Relaxed structures from a DFT study of the aqueous equilibrium [Ru(H2O)6]³⁺ + C7H4O3²⁻ ⇌ [Ru(C7H4O3)(H2O)4]⁺ + 2 H2O; ligand, in any protonation state: salicylate

They can include metastable forms and fragments. Learned potentials proposed many of the starting structures.

A dissolved species (7 C, 12 H, 7 O and 1 Ru atoms, charge +1, doublet), relaxed in B3LYP-D4 in a continuum of water:
27
pbc="F F F"
Ru 1.491 0.192 -0.701
O 0.584 0.091 0.997
C -0.747 -0.038 1.068
C -1.266 -0.726 2.185
C -2.636 -0.894 2.344
C -3.528 -0.366 1.397
C -3.026 0.335 0.307
C -1.643 0.513 0.109
C -1.211 1.34 -1.062
O 0.046 1.366 -1.408
O -2.038 2.021 -1.69
H -0.559 -1.129 2.913
H -3.015 -1.442 3.211
H -4.605 -0.5 1.516
H -3.709 0.763 -0.428
O 3.087 -1.022 -0.008
O 2.555 1.878 -0.054
O 0.536 -1.509 -1.444
O 2.516 0.368 -2.545
H 3.772 -0.551 0.497
H 2.819 -1.776 0.544
H 2.03 2.698 -0.095
H 2.871 1.817 0.865
H -0.278 -1.333 -1.948
H 0.292 -2.167 -0.769
H 3.481 0.245 -2.523
H 2.184 -0.174 -3.28

A dissolved species (7 C, 14 H, 8 O and 1 Ru atoms, charge +1, doublet), relaxed in B3LYP-D4 in a continuum of water:
30
pbc="F F F"
Ru -1.733 -0.608 -1.423
O 0.674 1.586 3.274
C 1.692 1.217 2.469
C 3.005 1.425 2.923
C 4.086 1.059 2.127
C 3.884 0.479 0.863
C 2.587 0.272 0.409
C 1.474 0.633 1.194
C 0.096 0.406 0.703
O -0.026 -0.134 -0.46
O -0.887 0.739 1.421
H 3.153 1.876 3.906
H 5.102 1.227 2.494
H 4.737 0.194 0.244
H 2.412 -0.177 -0.569
O -1.576 -2.538 -0.524
O -3.414 -1.329 -2.442
O -0.5 -1.257 -3.02
O -2.989 -0.04 0.153
O -1.853 1.104 -2.287
H -0.167 1.366 2.794
H -2.277 -2.769 0.11
H -1.49 -3.296 -1.126
H -4.251 -0.871 -2.251
H -3.338 -1.369 -3.412
H -0.513 -0.634 -3.768
H 0.437 -1.322 -2.762
H -3.622 0.659 -0.086
H -2.337 0.366 0.801
H -2.365 1.737 -1.756

A dissolved species (7 C, 12 H, 7 O and 1 Ru atoms, charge +1, doublet), relaxed in B3LYP-D4 in a continuum of water:
27
pbc="F F F"
Ru 1.26 -1.021 -0.526
O 0.829 0.84 -0.118
C -0.292 1.272 0.43
C -0.351 2.66 0.717
C -1.471 3.232 1.293
C -2.595 2.445 1.614
C -2.568 1.091 1.34
C -1.436 0.47 0.748
C -1.502 -0.957 0.476
O -0.594 -1.666 -0.015
O -2.647 -1.555 0.773
H 0.525 3.262 0.467
H -1.478 4.305 1.502
H -3.477 2.898 2.072
H -3.434 0.475 1.582
O 0.559 -0.688 -2.526
O 1.86 -1.414 1.268
O 3.183 -0.355 -1.121
O 1.742 -3.012 -1.113
H 2.295 -3.104 -1.907
H 1.24 -0.479 -3.187
H 3.322 0.587 -0.921
H 2.707 -0.974 1.447
H 0.014 -1.395 -2.911
H 0.972 -3.591 -1.25
H 3.921 -0.822 -0.691
H -2.586 -2.505 0.559

A dissolved species (7 C, 12 H, 7 O and 1 Ru atoms, charge +1, doublet), relaxed in B3LYP-D4 in a continuum of water:
27
pbc="F F F"
Ru -1.57 -0.515 0.129
O -0.051 -0.484 -1.06
C 1.114 0.06 -0.686
C 1.914 0.624 -1.702
C 3.146 1.195 -1.405
C 3.619 1.206 -0.083
C 2.847 0.632 0.921
C 1.589 0.056 0.655
C 0.871 -0.593 1.796
O -0.373 -0.961 1.653
O 1.456 -0.808 2.87
H 1.532 0.606 -2.725
H 3.743 1.637 -2.206
H 4.584 1.657 0.156
H 3.21 0.621 1.949
O -3.232 -0.634 1.435
O -2.922 -0.08 -1.443
O -1.429 1.526 0.549
O -1.854 -2.553 -0.283
H -2.6 0.553 -2.108
H -3.385 0.134 2.012
H -0.911 1.743 1.345
H -1.429 -2.84 -1.11
H -3.239 -0.854 -1.94
H -1.491 -3.133 0.41
H -1.048 2.063 -0.168
H -4.091 -0.856 1.036

A dissolved species (7 C, 12 H, 7 O and 1 Ru atoms, charge +1, doublet), relaxed in B3LYP-D4 in a continuum of water:
27
pbc="F F F"
Ru 0.799 -1.325 0.602
O 0.643 -0.184 -0.943
C -0.246 0.817 -0.983
C 0.092 1.941 -1.766
C -0.778 3.019 -1.876
C -2.016 2.999 -1.216
C -2.367 1.885 -0.462
C -1.504 0.78 -0.32
C -2.007 -0.395 0.459
O -1.185 -1.351 0.792
O -3.206 -0.479 0.768
H 1.058 1.94 -2.274
H -0.49 3.885 -2.478
H -2.701 3.846 -1.296
H -3.333 1.849 0.043
O 0.957 -2.636 2.258
O 2.913 -1.375 0.443
O 0.949 0.287 1.918
O 0.707 -3.026 -0.619
H 0.83 -2.243 3.139
H 1.759 -3.183 2.312
H 3.326 -0.522 0.222
H 3.263 -2.015 -0.2
H 0.103 0.584 2.297
H 1.363 1.083 1.539
H 1.264 -2.971 -1.416
H -0.193 -3.214 -0.94

A dissolved species (7 C, 14 H, 8 O and 1 Ru atoms, charge +1, doublet), relaxed in B3LYP-D4 in a continuum of water:
30
pbc="F F F"
Ru 2.2 -0.032 -0.734
O -3.172 1.877 -0.539
C -3.129 0.808 0.283
C -4.308 0.434 0.948
C -4.308 -0.661 1.806
C -3.137 -1.406 2.021
C -1.969 -1.042 1.364
C -1.938 0.062 0.489
C -0.688 0.445 -0.204
O 0.35 -0.283 0.023
O -0.679 1.446 -0.974
H -5.213 1.019 0.776
H -5.234 -0.939 2.318
H -3.145 -2.264 2.697
H -1.05 -1.61 1.518
O 1.837 -1.095 -2.292
O 2.693 -1.721 0.437
O 1.742 1.686 -1.848
O 2.599 1.235 0.936
O 4.209 0.22 -1.283
H 1.908 -2.095 0.875
H 3.12 0.854 1.663
H 4.357 0.752 -2.084
H 1.822 -2.043 -2.076
H 1.832 1.534 -2.805
H 0.759 1.778 -1.668
H -2.258 1.991 -0.911
H 4.726 -0.596 -1.399
H 3.078 -2.455 -0.073
H 2.995 2.1 0.736

A dissolved species (7 C, 12 H, 7 O and 1 Ru atoms, charge +1, doublet), relaxed in B3LYP-D4 in a continuum of water:
27
pbc="F F F"
Ru 0.331 -1.659 -0.142
O 0.995 0.003 0.642
C 0.385 1.173 0.601
C 1.006 2.226 1.321
C 0.461 3.497 1.359
C -0.737 3.785 0.675
C -1.362 2.78 -0.039
C -0.831 1.464 -0.101
C -1.544 0.474 -0.893
O -1.232 -0.73 -1.039
O -2.626 0.903 -1.526
H 1.933 1.994 1.849
H 0.967 4.281 1.928
H -1.167 4.788 0.707
H -2.288 2.994 -0.572
O 1.99 -2.634 0.749
O -0.818 -2.072 1.354
O -0.241 -3.457 -1.127
O 1.537 -1.248 -1.87
H 1.76 -3.425 1.267
H -1.186 -3.509 -1.35
H -0.291 -2.331 2.128
H 2.418 -1.658 -1.874
H 2.469 -2.052 1.366
H 1.134 -1.464 -2.728
H -0.029 -4.285 -0.664
H -3.032 0.164 -2.018

A dissolved species (7 C, 12 H, 7 O and 1 Ru atoms, charge +1, doublet), relaxed in B3LYP-D4 in a continuum of water:
27
pbc="F F F"
Ru 0.122 1.599 -0.428
O -0.647 -0.088 -0.961
C -0.425 -1.207 -0.261
C -1.439 -2.189 -0.283
C -1.283 -3.388 0.4
C -0.104 -3.647 1.116
C 0.91 -2.696 1.123
C 0.78 -1.464 0.45
C 1.957 -0.541 0.466
O 1.827 0.683 0.033
O 3.064 -0.937 0.866
H -2.349 -1.972 -0.846
H -2.087 -4.129 0.379
H 0.021 -4.587 1.658
H 1.838 -2.891 1.662
O -1.643 2.655 -0.933
O 0.794 1.915 -2.39
O 1.008 3.452 0.085
O -0.564 1.423 1.536
H -1.713 2.912 -1.869
H -2.474 2.197 -0.719
H 1.727 1.667 -2.516
H 0.298 1.402 -3.053
H 0.637 4.247 -0.334
H 1.082 3.649 1.035
H -1.397 0.928 1.631
H 0.062 1.007 2.155

A dissolved species with 12 outer waters (7 C, 36 H, 19 O and 1 Ru atoms, charge +1, doublet), relaxed in B3LYP-D4 in a continuum of water:
63
pbc="F F F"
Ru 0.06 -0.177 -0.404
O 1.602 0.118 -1.626
C 2.696 0.79 -1.238
C 3.475 1.384 -2.256
C 4.611 2.122 -1.953
C 5.016 2.281 -0.618
C 4.279 1.67 0.387
C 3.12 0.913 0.114
C 2.469 0.233 1.271
O 1.367 -0.446 1.088
O 2.978 0.275 2.401
H 3.152 1.259 -3.291
H 5.186 2.582 -2.761
H 5.905 2.866 -0.373
H 4.594 1.763 1.427
O -1.469 -0.592 0.919
O -1.365 0.153 -1.91
O -0.067 1.845 0.027
O 0.052 -2.226 -0.87
H -0.97 0.64 -2.677
H -1.704 0.081 1.62
H 0.244 2.101 0.944
H 0.825 -2.48 -1.442
H -1.768 -0.681 -2.258
H 0.021 -2.847 -0.067
H 0.332 2.472 -0.649
H -2.297 -1.026 0.583
O 2.146 -2.405 -2.532
H 1.883 -2.591 -3.446
H 2.088 -1.428 -2.437
O 0.446 2.401 2.57
H 1.135 1.827 2.94
H -0.411 1.984 2.826
O -3.583 -1.947 -0.016
H -3.301 -2.127 -0.945
H -4.46 -1.539 -0.066
O -2.251 -2.345 -2.34
H -1.397 -2.587 -1.912
H -2.342 -2.896 -3.132
O -3.768 0.661 4.731
H -4.297 1.409 5.051
H -4.422 -0.011 4.484
O -0.144 -3.814 1.183
H 0.083 -3.248 1.96
H -1.111 -3.995 1.274
O -2.867 -4.175 1.445
H -3.221 -4.974 1.026
H -3.233 -3.425 0.921
O -2.718 2.741 0.426
H -3.342 2.26 -0.138
H -1.832 2.431 0.139
O 0.802 3.479 -1.858
H 0.629 2.897 -2.632
H 1.769 3.56 -1.826
O -2.054 1.287 2.684
H -2.703 1.092 3.402
H -2.495 1.886 2.039
O 0.547 -2.029 3.17
H -0.251 -1.636 3.554
H 0.846 -1.38 2.488
O 0.236 1.421 -3.634
H 0.907 0.853 -3.193
H 0.342 1.29 -4.588

A dissolved species with 12 outer waters (7 C, 38 H, 20 O and 1 Ru atoms, charge +1, doublet), relaxed in B3LYP-D4 in a continuum of water:
66
pbc="F F F"
Ru -0.17 0.101 0.153
O 3.004 2.877 4.031
C 3.871 2.195 3.254
C 5.243 2.292 3.541
C 6.17 1.607 2.762
C 5.753 0.813 1.681
C 4.397 0.713 1.394
C 3.435 1.392 2.169
C 1.991 1.271 1.861
O 1.674 0.498 0.885
O 1.148 1.911 2.551
H 5.559 2.913 4.382
H 7.234 1.693 2.997
H 6.486 0.281 1.072
H 4.054 0.103 0.557
O -0.145 -1.714 1.208
O -2.014 -0.503 -0.585
O 0.825 -0.788 -1.501
O -1.175 1.021 1.752
O -0.173 1.776 -0.871
H 2.095 2.693 3.673
H -0.799 -1.71 1.966
H -0.341 -2.507 0.621
H -2.615 0.24 -0.902
H -1.886 -1.117 -1.372
H 1.425 -0.106 -1.898
H 1.396 -1.57 -1.265
H -1.876 1.668 1.441
H -0.446 1.528 2.201
H -0.477 2.528 -0.339
O -3.785 -1.916 1.086
H -4.615 -1.417 1.099
H -3.202 -1.422 0.468
O -1.463 1.866 -3.227
H -0.915 1.809 -2.398
H -1.295 1.034 -3.695
O -1.982 -1.317 3.094
H -1.838 -0.375 2.869
H -2.743 -1.573 2.521
O -3.561 1.386 -1.565
H -4.279 0.874 -2.004
H -2.924 1.633 -2.282
O 2.216 -2.977 -0.818
H 3.003 -3.256 -1.308
H 2.494 -2.85 0.125
O -0.461 -3.721 -0.493
H -0.92 -3.312 -1.254
H 0.488 -3.689 -0.738
O -5.305 -0.289 -2.902
H -6.077 0.07 -3.368
H -5.657 -1.007 -2.351
O 2.483 -2.465 1.848
H 1.569 -2.111 1.778
H 3.035 -1.686 2.018
O -3.183 -1.203 -4.502
H -2.879 -0.455 -5.039
H -3.945 -0.855 -3.986
O -3.043 2.649 0.823
H -3.352 2.241 -0.02
H -3.83 2.714 1.385
O 2.088 1.472 -2.326
H 1.347 1.83 -1.777
H 2.89 1.637 -1.807
O -1.433 -2.057 -2.612
H -0.571 -1.606 -2.691
H -1.999 -1.756 -3.369
